Relaxed point defects in MgCd3Te4 (I-42m)

Each is one defect in a periodic cell, named by the atoms that it adds and removes. Nearby atoms may have rearranged, and its site needn't be the most stable one. Unless it was free, the lattice is the bulk crystal's, which may come from another functional.

Cd in place of one Te atom (Cd19Mg6Te23, charge -1, atomic moments summing to 0.4 μB), relaxed in r2SCAN:
48
Lattice="3.2663 -9.799 -6.5316 3.2663 9.799 -6.5316 9.799 -3.2663 6.5316" pbc="T T T"
Cd 6.394 3.254 -9.764
Cd 6.522 -3.354 -9.512
Te 8.274 -1.421 -8.415
Te 4.766 1.662 -8.041
Te 5.035 -5.172 -7.835
Mg 9.701 -3.094 -6.684
Cd 6.566 -0.065 -6.632
Mg 9.734 3.27 -6.565
Mg 3.342 -3.393 -6.495
Cd 13.047 0.007 -6.518
Cd 6.425 6.497 -6.509
Cd 6.877 -7.015 -6.024
Cd 4.4 -8.162 -4.997
Te 8.286 -4.768 -4.92
Te 4.913 -1.676 -4.932
Te 11.393 -1.666 -4.941
Te 8.176 1.617 -4.948
Te 14.652 -5.045 -4.784
Te 4.794 4.869 -4.847
Cd 6.978 -9.041 -4.025
Cd 13.062 -3.249 -3.263
Cd 3.286 -0.053 -3.25
Cd 9.797 -0.014 -3.272
Cd 6.542 3.247 -3.307
Cd 9.707 6.527 -3.256
Cd 9.818 -6.435 -3.19
Cd 6.521 -3.301 -3.245
Cd 12.955 3.262 -3.246
Te 5.031 1.519 -1.656
Te 11.367 -11.491 -1.611
Te 8.145 -8.102 -1.602
Te 4.844 -4.905 -1.605
Te 8.224 -1.699 -1.611
Te 1.554 -1.647 -1.632
Te 11.37 1.616 -1.556
Te 8.074 4.916 -1.583
Te 11.554 -4.951 -1.538
Mg 6.6 -0.112 -0.017
Mg 12.86 6.347 -0.023
Cd 9.831 -3.353 0.062
Mg 12.964 -0.011 0.084
Cd 9.672 3.233 0.089
Te 11.354 -8.086 1.633
Te 8.055 -4.928 1.619
Te 4.887 -1.652 1.56
Te 11.401 -1.644 1.706
Te 8.085 1.543 1.726
Cd 9.835 0.015 3.422

One interstitial Mg atom (Cd48Mg17Te64, charge +2), relaxed in r2SCAN:
129
Lattice="0 -13.0654 -13.0631 -13.0654 0 -13.0631 13.0654 0 -13.0631" pbc="T T T"
Te -1.65 -11.414 -34.271
Mg 3.265 -9.805 -32.658
Te -4.855 -11.428 -31.052
Te 1.658 -11.425 -31.051
Te -1.626 -8.217 -31.068
Cd 0.026 -9.818 -29.41
Cd 6.536 -9.8 -29.384
Te -1.589 -11.48 -27.768
Te 1.639 -8.17 -27.76
Te -8.157 -11.463 -27.714
Te 4.919 -11.461 -27.744
Te -4.928 -8.13 -27.728
Te -1.615 -4.939 -27.725
Mg 6.529 -13.039 -26.116
Cd -3.272 -9.965 -26.133
Cd 3.298 -9.802 -26.128
Mg -3.273 -6.535 -26.127
Mg 0.153 -6.537 -26.122
Mg 6.54 -6.538 -26.12
Te -11.455 -11.458 -24.507
Te -4.947 -11.477 -24.483
Te 1.618 -11.459 -24.535
Te 8.146 -11.443 -24.512
Te -8.182 -8.169 -24.493
Te 4.924 -8.151 -24.509
Te -1.62 -8.137 -24.523
Te -4.926 -4.932 -24.527
Te 1.643 -4.9 -24.49
Te -1.592 -1.593 -24.482
Cd 9.792 -13.032 -22.862
Cd 6.534 -9.8 -22.862
Cd 3.3 -6.535 -22.862
Cd -6.564 -9.814 -22.85
Cd 0.027 -3.254 -22.847
Cd 0.11 -9.928 -22.737
Cd -3.272 -6.531 -22.701
Te -8.197 -11.421 -21.203
Te -1.691 -11.423 -21.197
Te 4.876 -11.411 -21.21
Te -11.415 -8.205 -21.209
Te -4.906 -8.217 -21.186
Te 1.656 -8.163 -21.203
Te 8.189 -8.187 -21.218
Te -8.204 -4.913 -21.199
Te -1.635 -4.85 -21.185
Te 4.874 -4.869 -21.205
Te -4.855 -1.652 -21.201
Te 1.661 -1.647 -21.201
Mg -3.269 -9.799 -19.559
Mg 3.261 -9.809 -19.593
Mg 9.795 -9.802 -19.624
Cd -6.533 -6.535 -19.564
Cd -0.009 -6.538 -19.567
Cd 6.531 -6.537 -19.637
Mg -3.273 -3.269 -19.559
Mg 3.262 -3.266 -19.59
Cd -0.002 -0.002 -19.601
Te -4.892 -11.417 -17.98
Te 1.646 -11.417 -17.978
Te -8.183 -8.202 -17.982
Te -1.658 -8.184 -17.969
Te 4.867 -8.157 -17.987
Te -11.406 -4.92 -17.985
Te -4.882 -4.887 -17.969
Te 1.642 -4.873 -17.983
Te 8.154 -4.856 -18.004
Te -8.184 -1.656 -17.976
Te -1.646 -1.653 -17.981
Te 4.87 -1.642 -17.989
Cd 6.405 -9.929 -16.458
Cd 9.798 -6.536 -16.496
Cd -3.266 -13.033 -16.33
Cd -0.007 -9.801 -16.331
Cd -9.759 -6.542 -16.328
Cd -3.27 -6.536 -16.315
Cd 3.221 -6.534 -16.332
Cd -6.532 -3.272 -16.328
Cd -0.011 -3.273 -16.323
Cd 6.502 -3.251 -16.348
Cd -3.272 -0.041 -16.33
Cd 3.263 -0.002 -16.329
Te -1.615 -11.448 -14.675
Te -4.926 -8.148 -14.675
Te 1.594 -8.146 -14.677
Te -8.134 -4.928 -14.674
Te -1.616 -4.923 -14.676
Te 4.881 -4.898 -14.702
Te -11.449 -1.611 -14.651
Te -4.923 -1.624 -14.674
Te 1.601 -1.607 -14.683
Te 8.112 -1.587 -14.703
Mg -0.004 -13.042 -13.065
Cd -3.268 -9.791 -13.069
Cd 3.226 -9.8 -13.071
Mg -0.017 -6.536 -13.061
Mg 6.368 -6.531 -13.067
Cd -9.765 -3.271 -13.07
Cd -3.27 -3.282 -13.068
Cd 3.221 -3.268 -13.068
Cd 9.796 -3.103 -13.069
Mg -6.535 -0.031 -13.064
Mg -0.008 -0.029 -13.054
Te 4.903 -1.612 -11.473
Te -1.618 -8.152 -11.449
Te -4.922 -4.921 -11.448
Te 1.596 -4.922 -11.449
Te -8.149 -1.615 -11.443
Te -1.62 -1.627 -11.449
Cd -0.009 -9.801 -9.81
Cd -3.269 -6.535 -9.814
Cd 3.223 -6.539 -9.804
Cd -6.531 -3.276 -9.808
Cd -0.007 -3.271 -9.799
Cd -9.8 -0.002 -9.802
Cd -3.269 -0.041 -9.8
Cd 3.261 -0.002 -9.786
Cd 6.404 -3.149 -9.674
Te -1.661 -4.883 -8.154
Te -4.89 -1.66 -8.145
Te 1.649 -1.661 -8.145
Cd -0.004 -6.537 -6.576
Mg -3.267 -3.27 -6.56
Mg 3.263 -3.262 -6.524
Cd -6.534 -0.002 -6.539
Cd 0.007 -0.004 -6.535
Cd 6.517 -0.004 -6.537
Te -1.683 -1.648 -4.922
Cd 0.122 -3.149 -3.393
Cd 3.263 -0.004 -3.278

One interstitial Cd atom (Cd49Mg16Te64, charge +2), relaxed in r2SCAN:
129
Lattice="0 -13.0654 -13.0631 -13.0654 0 -13.0631 13.0654 0 -13.0631" pbc="T T T"
Te -1.65 -11.415 -34.273
Mg 3.265 -9.804 -32.657
Te -4.854 -11.426 -31.053
Te 1.66 -11.427 -31.053
Te -1.623 -8.221 -31.07
Cd 0.028 -9.821 -29.411
Cd 6.536 -9.795 -29.382
Te -1.59 -11.475 -27.765
Te -4.959 -8.161 -27.762
Te 1.634 -8.168 -27.759
Te -1.581 -4.912 -27.769
Te -8.163 -11.464 -27.709
Te 4.92 -11.458 -27.743
Mg 6.536 -13.037 -26.12
Cd -3.272 -9.954 -26.13
Cd 3.299 -9.796 -26.13
Cd -3.279 -6.526 -26.127
Mg 0.132 -6.539 -26.126
Te -11.453 -11.454 -24.507
Te -4.949 -11.471 -24.481
Te 1.619 -11.454 -24.535
Te 8.146 -11.441 -24.512
Te -8.172 -8.164 -24.493
Te -1.592 -8.165 -24.489
Te 4.925 -8.147 -24.509
Te -4.953 -4.886 -24.489
Te 1.633 -4.903 -24.496
Te -1.589 -1.594 -24.483
Cd 9.794 -13.032 -22.867
Cd 6.534 -9.796 -22.865
Cd 3.298 -6.525 -22.87
Cd 3.258 -13.061 -22.848
Cd -6.564 -9.812 -22.845
Cd 0.03 -3.253 -22.847
Cd 0.14 -9.944 -22.702
Cd -3.271 -6.524 -22.7
Te -8.197 -11.421 -21.201
Te -1.695 -11.421 -21.191
Te 4.874 -11.404 -21.209
Te -11.413 -8.203 -21.211
Te -4.906 -8.212 -21.185
Te 8.187 -8.185 -21.218
Te 1.664 -8.147 -21.192
Te -8.209 -4.914 -21.191
Te 4.871 -4.863 -21.208
Te -1.631 -4.844 -21.182
Te -4.851 -1.641 -21.192
Te 1.663 -1.646 -21.201
Cd 0.007 -13.064 -19.598
Cd 6.515 -13.063 -19.598
Mg -3.271 -9.792 -19.554
Mg 3.26 -9.804 -19.591
Mg 9.794 -9.8 -19.627
Cd -6.53 -6.534 -19.559
Cd -0.009 -6.526 -19.557
Cd 6.532 -6.529 -19.642
Mg -3.271 -3.266 -19.554
Mg 3.264 -3.261 -19.588
Cd -0.001 -0.002 -19.601
Te -4.892 -11.413 -17.977
Te 1.646 -11.411 -17.976
Te -8.184 -8.199 -17.98
Te -1.657 -8.179 -17.966
Te 4.858 -8.141 -17.993
Te -11.401 -4.924 -17.993
Te -4.882 -4.883 -17.966
Te 1.646 -4.864 -17.975
Te 8.155 -4.855 -18.004
Te -8.186 -1.652 -17.975
Te -1.648 -1.648 -17.978
Te 4.873 -1.641 -17.985
Cd 6.367 -9.952 -16.49
Cd 9.796 -6.543 -16.498
Cd -3.268 -13.028 -16.325
Cd -0.005 -9.794 -16.327
Cd -9.762 -6.542 -16.323
Cd -3.27 -6.531 -16.312
Cd 3.224 -6.523 -16.32
Cd -6.533 -3.269 -16.326
Cd -0.011 -3.265 -16.318
Cd 6.505 -3.252 -16.347
Cd -3.273 -0.036 -16.324
Cd 3.265 -0.001 -16.328
Te -1.614 -11.443 -14.674
Te -4.926 -8.143 -14.672
Te 1.594 -8.138 -14.672
Te -8.136 -4.924 -14.674
Te -1.615 -4.917 -14.673
Te 4.894 -4.898 -14.693
Te -4.925 -1.621 -14.672
Te 1.604 -1.601 -14.678
Te 8.116 -1.59 -14.703
Te -11.447 -1.604 -14.648
Mg -0.005 -13.037 -13.062
Cd -3.269 -9.788 -13.068
Cd 3.228 -9.791 -13.066
Mg -6.526 -6.532 -13.057
Mg -0.017 -6.529 -13.056
Mg 6.395 -6.526 -13.057
Cd -9.771 -3.274 -13.068
Cd -3.27 -3.277 -13.066
Cd 3.225 -3.269 -13.07
Cd 9.809 -3.11 -13.078
Mg -6.533 -0.028 -13.06
Mg -0.01 -0.024 -13.053
Te 4.897 -1.6 -11.476
Te -1.618 -8.149 -11.448
Te -4.922 -4.917 -11.447
Te 1.6 -4.916 -11.446
Te -8.152 -1.614 -11.445
Te -1.62 -1.624 -11.446
Cd -0.009 -9.799 -9.809
Cd -3.269 -6.533 -9.815
Cd 3.227 -6.539 -9.807
Cd -6.532 -3.27 -9.808
Cd -0.008 -3.269 -9.799
Cd -9.8 0 -9.802
Cd -3.27 -0.036 -9.802
Cd 6.37 -3.109 -9.639
Te -1.661 -4.882 -8.155
Te -4.89 -1.656 -8.145
Te 1.648 -1.656 -8.144
Cd -0.006 -6.539 -6.579
Mg -3.27 -3.271 -6.562
Mg 3.262 -3.257 -6.524
Cd -6.533 0 -6.536
Te -1.69 -1.637 -4.93
Cd 0.15 -3.115 -3.43
Cd 3.261 -0.001 -3.276

One Mg vacancy (Cd48Mg15Te64, charge -2), relaxed in r2SCAN:
127
Lattice="0 -13.0654 -13.0631 -13.0654 0 -13.0631 13.0654 0 -13.0631" pbc="T T T"
Te -1.651 -11.407 -34.314
Mg -3.243 -9.816 -32.686
Te -4.879 -11.403 -31.053
Te 1.649 -11.418 -31.055
Te -1.658 -8.182 -31.05
Cd 3.275 -13.062 -29.406
Cd -6.559 -9.824 -29.379
Cd 0.006 -9.791 -29.406
Cd -3.242 -6.506 -29.374
Te -4.925 -8.143 -27.751
Te -8.177 -11.463 -27.744
Te -1.612 -11.452 -27.745
Te 4.929 -11.456 -27.739
Te 1.605 -8.134 -27.738
Te -1.606 -4.889 -27.738
Mg 6.573 -13.062 -26.125
Cd -3.274 -9.792 -26.132
Cd 3.273 -9.79 -26.137
Mg -6.534 -6.535 -26.123
Mg -0.003 -6.492 -26.123
Cd -9.88 -9.887 -26.04
Cd -3.189 -3.186 -26.034
Te -11.588 -11.593 -24.664
Te -1.478 -1.483 -24.658
Te -4.926 -11.456 -24.518
Te 8.184 -11.453 -24.52
Te 1.616 -11.449 -24.511
Te -8.152 -8.157 -24.529
Te -1.613 -8.142 -24.515
Te 4.919 -8.144 -24.505
Te -4.916 -4.915 -24.526
Te 1.604 -4.883 -24.516
Cd -9.886 -12.969 -22.956
Cd -12.957 -9.886 -22.955
Cd -3.175 -0.097 -22.954
Cd -3.274 -13.062 -22.856
Cd -6.55 -9.801 -22.864
Cd -0.005 -9.794 -22.854
Cd 6.562 -9.822 -22.889
Cd -9.791 -6.55 -22.866
Cd -3.274 -6.521 -22.863
Cd 3.241 -6.503 -22.889
Cd -6.515 -3.267 -22.862
Cd -0.112 -3.187 -22.944
Te 1.653 -1.658 -21.251
Te -8.198 -11.423 -21.219
Te -1.654 -11.415 -21.2
Te 4.879 -11.398 -21.208
Te -11.414 -8.197 -21.22
Te -4.878 -8.195 -21.211
Te 1.662 -8.185 -21.209
Te 8.191 -8.188 -21.213
Te -8.188 -4.876 -21.213
Te -1.653 -4.876 -21.212
Te 4.876 -4.876 -21.213
Te -4.867 -1.643 -21.219
Cd 0.002 0 -19.661
Cd -6.531 -13.058 -19.603
Mg -9.794 -9.798 -19.606
Mg -3.268 -9.798 -19.579
Mg 3.247 -9.815 -19.571
Cd -13.052 -6.535 -19.606
Cd -6.532 -6.534 -19.601
Cd -0.011 -6.537 -19.598
Cd 6.534 -6.532 -19.605
Mg -9.795 -3.268 -19.583
Mg -3.273 -3.268 -19.604
Mg 3.245 -3.248 -19.622
Te -4.872 -11.425 -17.971
Te 1.65 -11.41 -17.951
Te -8.185 -8.186 -17.978
Te -1.644 -8.197 -17.969
Te 4.881 -8.184 -17.983
Te -11.418 -4.876 -17.975
Te -4.883 -4.879 -17.977
Te 1.66 -4.884 -17.987
Te 8.185 -4.881 -17.98
Te 4.88 -1.662 -17.988
Te -8.196 -1.641 -17.975
Te -1.647 -1.648 -17.993
Cd -6.514 -9.794 -16.332
Cd -3.272 -6.55 -16.333
Cd 3.244 -6.56 -16.313
Cd -9.792 -6.517 -16.329
Cd -6.556 -3.27 -16.332
Cd -0.003 -3.273 -16.344
Cd 6.56 -3.242 -16.313
Cd -9.896 -0.102 -16.253
Cd -3.273 -0.004 -16.345
Cd -3.177 -12.964 -16.247
Cd -0.1 -9.89 -16.241
Cd -12.958 -3.186 -16.249
Te 1.607 -8.175 -14.675
Te -4.915 -8.149 -14.66
Te -8.157 -4.91 -14.658
Te -1.606 -4.93 -14.679
Te 4.924 -4.924 -14.688
Te -4.93 -1.608 -14.68
Te 1.613 -1.612 -14.681
Te 8.175 -1.604 -14.674
Te -1.463 -11.605 -14.532
Te -11.609 -1.461 -14.536
Cd -3.174 -9.884 -13.175
Cd -9.897 -3.172 -13.171
Mg 0.003 -6.569 -13.062
Mg -6.535 -6.529 -13.066
Cd -3.273 -3.273 -13.077
Cd 3.276 -3.272 -13.068
Mg -6.573 -0.001 -13.067
Mg 0 0.001 -13.062
Te -1.604 -8.18 -11.456
Te 1.615 -4.923 -11.451
Te -8.179 -1.611 -11.458
Te 4.926 -1.609 -11.452
Te -4.917 -4.919 -11.443
Te -1.616 -1.617 -11.448
Cd -3.24 -6.561 -9.826
Cd 0.005 -3.272 -9.791
Cd -6.557 -3.244 -9.824
Cd 3.273 -0.003 -9.791
Te -1.662 -4.88 -8.144
Te -4.875 -1.667 -8.143
Te 1.651 -1.649 -8.135
Mg -3.245 -3.25 -6.503
Cd -0.004 -0.002 -6.481
Cd 6.532 -0.009 -6.541
Te -1.652 -1.656 -4.881

One Cd vacancy (Cd47Mg16Te64, charge -2), relaxed in r2SCAN:
127
Lattice="0 -13.0654 -13.0631 -13.0654 0 -13.0631 13.0654 0 -13.0631" pbc="T T T"
Cd -3.186 -12.958 -35.829
Te -1.523 -11.261 -34.407
Cd -0.119 -12.985 -32.755
Mg -3.195 -9.887 -32.728
Te 1.642 -11.416 -31.084
Te -1.648 -8.186 -31.08
Te -4.877 -11.405 -31.047
Cd -9.796 -13.063 -29.38
Cd 3.242 -13.042 -29.423
Cd -6.537 -9.807 -29.392
Cd 0 -9.801 -29.443
Cd -3.244 -6.553 -29.42
Te -1.609 -11.452 -27.747
Te 4.919 -11.458 -27.745
Te -8.153 -11.444 -27.728
Te -4.925 -8.133 -27.742
Te 1.604 -8.146 -27.748
Te -1.617 -4.919 -27.741
Mg 6.552 -13.042 -26.11
Cd -3.277 -9.804 -26.14
Cd 3.274 -9.789 -26.138
Mg -6.554 -6.546 -26.107
Mg 0.003 -6.526 -26.129
Cd -3.243 -3.236 -26.113
Mg -12.982 -12.986 -26.049
Cd -9.89 -9.906 -26.038
Te -4.929 -11.447 -24.506
Te 1.617 -11.449 -24.512
Te 8.177 -11.443 -24.522
Te -8.179 -8.144 -24.521
Te -1.619 -8.145 -24.513
Te 4.926 -8.147 -24.505
Te -4.919 -4.912 -24.52
Te 1.608 -4.908 -24.508
Te -1.617 -1.575 -24.505
Te -11.619 -11.296 -24.375
Cd -9.914 -12.977 -22.976
Cd -6.588 -9.795 -22.867
Cd -0.002 -9.798 -22.861
Cd 6.586 -9.799 -22.863
Cd -3.278 -6.526 -22.859
Cd 3.273 -6.52 -22.866
Cd 0.002 -3.213 -22.86
Cd -9.883 -6.633 -22.763
Te -11.547 -8.341 -21.356
Te -8.23 -11.412 -21.222
Te -1.66 -11.409 -21.203
Te 4.885 -11.4 -21.209
Te -4.888 -8.193 -21.212
Te 1.654 -8.181 -21.207
Te 8.229 -8.186 -21.215
Te -8.203 -4.881 -21.222
Te -1.656 -4.867 -21.214
Te 4.878 -4.874 -21.196
Te -4.868 -1.644 -21.225
Te 1.652 -1.621 -21.203
Mg -9.878 -9.717 -19.675
Cd -12.958 -6.629 -19.7
Cd -6.562 -13.039 -19.625
Mg -3.274 -9.792 -19.583
Mg 3.269 -9.799 -19.585
Cd 6.56 -6.556 -19.623
Cd -6.553 -6.529 -19.606
Cd -0.008 -6.522 -19.593
Mg -9.8 -3.278 -19.589
Mg -3.276 -3.253 -19.594
Mg 3.246 -3.242 -19.608
Cd -6.519 -0.003 -19.603
Te -4.884 -11.418 -17.979
Te 1.647 -11.404 -17.968
Te -8.2 -8.194 -17.995
Te -1.65 -8.186 -17.969
Te 4.881 -8.176 -17.979
Te -11.426 -4.891 -17.993
Te -4.886 -4.883 -17.985
Te 1.657 -4.878 -17.977
Te 8.186 -4.881 -17.981
Te -1.65 -1.65 -17.985
Te -8.188 -1.648 -17.982
Te 4.879 -1.648 -17.982
Cd -3.244 -13.039 -16.302
Cd -6.537 -9.787 -16.336
Cd -0.002 -9.796 -16.276
Cd 3.244 -6.553 -16.305
Cd -9.802 -6.53 -16.349
Cd -3.272 -6.528 -16.318
Cd -13.055 -3.268 -16.335
Cd -6.535 -3.265 -16.331
Cd -0.012 -3.267 -16.328
Cd 6.533 -3.264 -16.333
Cd -3.272 -0.005 -16.342
Te -4.924 -8.146 -14.671
Te -8.15 -4.922 -14.677
Te -1.603 -4.932 -14.663
Te 4.92 -4.919 -14.676
Te -11.467 -1.6 -14.669
Te -4.925 -1.611 -14.67
Te 1.614 -1.609 -14.678
Te 8.142 -1.606 -14.676
Te -1.617 -11.444 -14.638
Te 1.612 -8.143 -14.639
Mg -6.524 -6.523 -13.058
Cd -3.273 -3.284 -13.064
Cd -9.797 -3.249 -13.069
Mg -6.55 -0.002 -13.058
Mg -0.006 -0.004 -13.064
Cd -3.185 -9.675 -12.979
Mg -0.084 -6.607 -12.979
Cd 3.243 -3.289 -13.05
Te 4.918 -1.612 -11.459
Te -4.906 -4.935 -11.429
Te 1.616 -4.95 -11.44
Te -8.161 -1.602 -11.432
Te -1.611 -1.623 -11.443
Te -1.449 -8.301 -11.311
Cd -3.15 -6.622 -9.904
Cd -6.532 -3.268 -9.809
Cd -0.004 -3.314 -9.793
Cd 6.53 -3.264 -9.792
Cd -3.274 -0.007 -9.803
Cd 3.277 -0.002 -9.794
Te -1.653 -4.908 -8.137
Te -4.88 -1.656 -8.135
Te 1.653 -1.659 -8.148
Mg -3.249 -3.285 -6.543
Cd 0.006 -0.003 -6.528
Te -1.659 -1.65 -4.914
